Relaxed point defects in Fe13Ti7O30 (P1)

Each is one defect in a periodic cell, named by the atoms that it adds and removes. Nearby atoms may have rearranged, and its site needn't be the most stable one. Unless it was free, the lattice is the bulk crystal's, which may come from another functional.

One Fe vacancy (Fe38O90Ti21, net moment 4 μB), relaxed in r2SCAN+U:
149
Lattice="7.6262 -4.8676 -0.0369 7.6413 4.8487 0.035 -5.0888 7.9 21.1921" pbc="T T T"
O 9.207 -3.386 0.574
O 6.675 1.477 0.608
O 11.762 1.47 0.61
Fe 7.623 -2.059 0.904
Fe 5.084 2.801 0.942
Fe 10.177 2.796 0.948
O 5.864 -1.302 1.27
O 10.951 -1.309 1.269
O 8.417 3.553 1.307
O 6.761 -3.811 1.733
O 9.313 1.046 1.77
O 4.223 1.051 1.77
Ti 2.539 1.813 2.141
Ti 7.628 1.808 2.14
Ti 12.719 1.801 2.139
O 3.551 -1.68 2.597
O 8.639 -1.684 2.592
O 6.103 3.175 2.628
Fe 5.094 -0.272 2.969
Fe 10.184 -0.276 2.969
Fe 7.652 4.585 3.005
O 1.781 0.523 3.301
O 6.868 0.514 3.299
O 11.959 0.506 3.297
O 5.978 -1.994 3.765
O 3.44 2.868 3.799
O 8.531 2.862 3.804
Ti 7.659 -1.282 4.323
Ti 5.121 3.581 4.356
Ti 10.213 3.567 4.374
O 9.159 0.049 4.565
O 4.07 0.052 4.566
O 6.622 4.91 4.598
Fe 2.611 1.48 5.129
Fe 7.705 1.475 5.134
Fe 12.791 1.468 5.131
O 0.759 2.276 5.452
O 5.852 2.271 5.451
O 10.942 2.259 5.457
O 6.959 -0.423 5.924
O 4.423 4.437 5.957
O 9.515 4.43 5.97
Fe 5.096 0.422 6.356
Fe 10.187 0.427 6.359
Fe 7.648 5.283 6.388
O 3.554 1.897 6.955
O 8.645 1.899 6.969
O 6.1 6.757 7.003
Fe 0.052 3.224 7.289
Fe 5.144 3.206 7.273
Fe 10.219 3.221 7.324
O 4.343 -0.872 7.695
O 1.802 3.995 7.722
O 6.893 3.982 7.717
O 0.913 1.497 8.067
O 6.009 1.49 8.074
O 3.474 6.355 8.12
Ti 2.545 2.235 8.446
Ti 7.638 2.238 8.458
Ti 5.1 7.103 8.493
O -0.904 3.568 9.029
O 4.189 3.562 9.017
O 9.284 3.555 9.058
Fe 5.053 0.17 9.394
Fe 2.522 5.034 9.433
Fe 7.636 5.002 9.414
O 8.242 0.932 9.717
O 3.161 0.978 9.717
O 5.73 5.796 9.768
O 1.669 3.163 10.255
O 6.756 3.152 10.264
O 4.23 8.017 10.316
Ti 0.017 3.972 10.626
Ti 5.093 3.968 10.6
Ti 10.189 3.916 10.729
O 6.095 0.451 11.142
O 3.558 5.29 11.171
O 8.634 5.253 11.178
Fe 2.541 1.883 11.47
Fe 7.62 1.854 11.478
Fe 5.093 6.707 11.505
O 9.431 2.582 11.72
O 4.35 2.674 11.771
O 6.87 7.517 11.777
O 0.912 4.985 12.235
O 11.105 5.02 12.181
O 5.97 4.947 12.267
Ti 5.053 0.841 12.746
Ti 7.689 5.694 12.799
Ti 2.58 5.806 12.84
O 1.473 2.191 13.054
O 6.72 2.175 13.137
O 4.168 6.958 13.149
Fe 0.028 3.65 13.586
Fe 5.167 3.644 13.629
O -1.836 4.42 13.937
O 3.236 4.452 13.959
O 8.192 4.456 13.986
O 4.419 1.804 14.358
O 1.753 6.553 14.454
O 6.806 6.668 14.456
Fe 2.534 2.609 14.776
Fe 0.128 7.493 14.754
Fe 5.003 7.494 14.753
O 0.967 4.039 15.427
O 6.074 4.04 15.459
O 3.661 8.879 15.5
Fe 2.575 5.368 15.738
Fe 7.622 5.435 15.727
Fe -2.491 5.45 15.734
O 9.424 6.116 16.092
O -0.714 6.207 16.055
O 4.338 6.188 16.07
O 0.896 8.464 16.54
O 3.431 3.653 16.59
O 5.995 8.503 16.587
Ti 0.041 4.397 16.95
Ti 2.603 9.248 16.892
Ti 5.119 4.401 16.976
O 1.561 5.759 17.432
O 6.639 5.771 17.436
O 4.116 10.643 17.451
Fe 2.558 2.302 17.764
Fe 0.023 7.184 17.781
Fe 5.1 7.206 17.799
O -1.745 7.979 18.148
O 3.326 7.984 18.135
O 8.431 7.956 18.137
O -0.875 5.469 18.573
O 4.222 5.474 18.588
O 1.674 10.316 18.627
Ti -2.55 6.183 19.165
Ti 2.536 6.187 19.156
Ti 7.637 6.167 19.157
O -4.037 7.516 19.389
O 1.045 7.511 19.375
O 6.14 7.521 19.382
Fe 5.044 4.086 19.939
Fe 7.595 8.942 19.968
Fe 2.503 8.953 19.966
O 1.816 4.876 20.262
O -0.723 9.735 20.303
O 4.374 9.73 20.304
O 3.242 7.05 20.749
O 8.332 7.042 20.752
O -1.841 7.052 20.753
Fe 2.561 3.048 21.124
Fe 0.029 7.908 21.155
Fe 5.114 7.902 21.156

One O vacancy (Fe39O89Ti21, net moment 10 μB), relaxed in r2SCAN+U:
149
Lattice="7.6262 -4.8676 -0.0369 7.6413 4.8487 0.035 -5.0888 7.9 21.1921" pbc="T T T"
Fe 10.107 0.034 0.089
O 9.22 -3.389 0.575
O 6.689 1.519 0.568
O 11.742 1.45 0.642
Fe 7.631 -2.069 0.892
Fe 5.065 2.827 0.891
Fe 10.189 2.844 0.935
O 5.877 -1.3 1.252
O 10.947 -1.287 1.254
O 8.413 3.569 1.278
O 6.752 -3.805 1.722
O 4.231 1.07 1.745
O 9.32 1.075 1.782
Ti 2.536 1.812 2.141
Ti 7.626 1.834 2.158
Ti 12.73 1.812 2.189
O 3.56 -1.662 2.578
O 8.642 -1.68 2.578
O 6.097 3.184 2.591
Fe 5.088 -0.256 2.949
Fe 10.178 -0.283 2.993
Fe 7.646 4.591 2.988
O 1.777 0.52 3.285
O 6.865 0.52 3.268
O 11.952 0.512 3.298
O 5.964 -2 3.75
O 3.434 2.868 3.786
O 8.516 2.859 3.775
Ti 7.653 -1.289 4.331
Ti 5.126 3.57 4.36
Ti 10.209 3.574 4.365
O 4.063 0.052 4.544
O 9.143 0.045 4.561
O 6.616 4.902 4.579
Fe 2.614 1.482 5.137
Fe 7.702 1.476 5.135
Fe 12.789 1.462 5.143
O 5.845 2.249 5.42
O 10.931 2.248 5.423
O 0.753 2.259 5.424
O 6.949 -0.439 5.904
O 4.42 4.422 5.941
O 9.506 4.419 5.939
Fe 5.085 0.415 6.343
Fe 10.179 0.408 6.35
Fe 7.638 5.268 6.379
O 3.548 1.886 6.962
O 8.637 1.879 6.962
O 6.101 6.74 6.999
Fe 0.038 3.2 7.293
Fe 5.127 3.194 7.292
Fe 10.217 3.187 7.289
O 4.329 -0.894 7.637
O 1.791 3.966 7.676
O 6.882 3.96 7.674
O 6.007 1.465 8.05
O 0.918 1.471 8.051
O 3.471 6.327 8.087
Ti 2.539 2.216 8.478
Ti 7.628 2.211 8.476
Ti 5.091 7.073 8.512
O -0.914 3.549 9.013
O 4.176 3.541 9.012
O 9.264 3.538 9.009
Fe 5.055 0.133 9.343
Fe 2.515 4.992 9.378
Fe 7.609 4.987 9.381
O 3.162 0.935 9.74
O 8.249 0.927 9.737
O 5.716 5.788 9.773
O 1.645 3.17 10.185
O 6.734 3.166 10.183
O 11.824 3.16 10.18
Ti 5.136 3.948 10.601
Ti 10.227 3.944 10.595
Ti 0.049 3.956 10.601
O 6.017 0.357 11.135
O 3.482 5.214 11.163
O 8.572 5.211 11.174
Fe 2.58 1.882 11.53
Fe 7.664 1.875 11.526
Fe 5.139 6.733 11.548
O 9.562 2.645 11.789
O 4.48 2.651 11.801
O 7.036 7.503 11.836
O 0.916 4.89 12.313
O 6.014 4.883 12.322
O 11.099 4.878 12.316
Ti 5.107 0.866 12.651
Ti 2.571 5.719 12.679
Ti 7.664 5.72 12.691
O 1.595 2.125 13.22
O 6.677 2.128 13.215
O 4.135 6.986 13.218
Fe 0.085 3.631 13.646
Fe 5.169 3.629 13.655
Fe 2.621 8.479 13.663
O -1.864 4.471 13.977
O 3.214 4.453 13.961
O 8.317 4.46 13.994
O 4.312 1.847 14.437
O 1.768 6.706 14.459
O 6.867 6.704 14.467
Fe 2.549 2.63 14.779
Fe 0.011 7.515 14.799
Fe 5.098 7.491 14.762
O 1.042 4.026 15.464
O 6.139 4.067 15.466
O 3.58 8.881 15.474
Fe 2.587 5.431 15.679
Fe 7.664 5.436 15.705
Fe -2.481 5.458 15.698
O 4.368 6.159 16.019
O -0.708 6.209 16.108
O 9.441 6.176 16.121
O 3.477 3.689 16.517
O 6.017 8.542 16.548
O 0.916 8.518 16.614
Ti 0.027 4.42 16.97
Ti 5.092 4.435 16.976
Ti 2.625 9.287 16.984
O 1.597 5.76 17.429
O 4.186 10.576 17.448
O 6.69 5.829 17.48
Fe 5.058 7.236 17.68
Fe 2.508 2.37 17.793
Fe 0.03 7.211 17.815
O -1.741 7.984 18.143
O 3.295 8.008 18.198
O 8.192 7.973 18.241
O -0.835 5.435 18.62
O 4.248 5.48 18.594
O 1.715 10.232 18.69
Ti 7.778 6.139 19.051
Ti -2.596 6.205 19.126
Ti 2.544 6.164 19.118
O 1.036 7.448 19.412
O -4.006 7.495 19.426
Fe 5.08 4.093 19.938
Fe 2.53 8.897 20.064
Fe 7.546 9.097 20.096
O 1.884 4.864 20.251
O 4.477 9.689 20.282
O -0.725 9.817 20.279
O 8.205 7.147 20.696
O 3.305 7.047 20.754
O -1.807 7.057 20.751
Fe 2.533 3.049 21.099
Fe 0.029 7.925 21.155
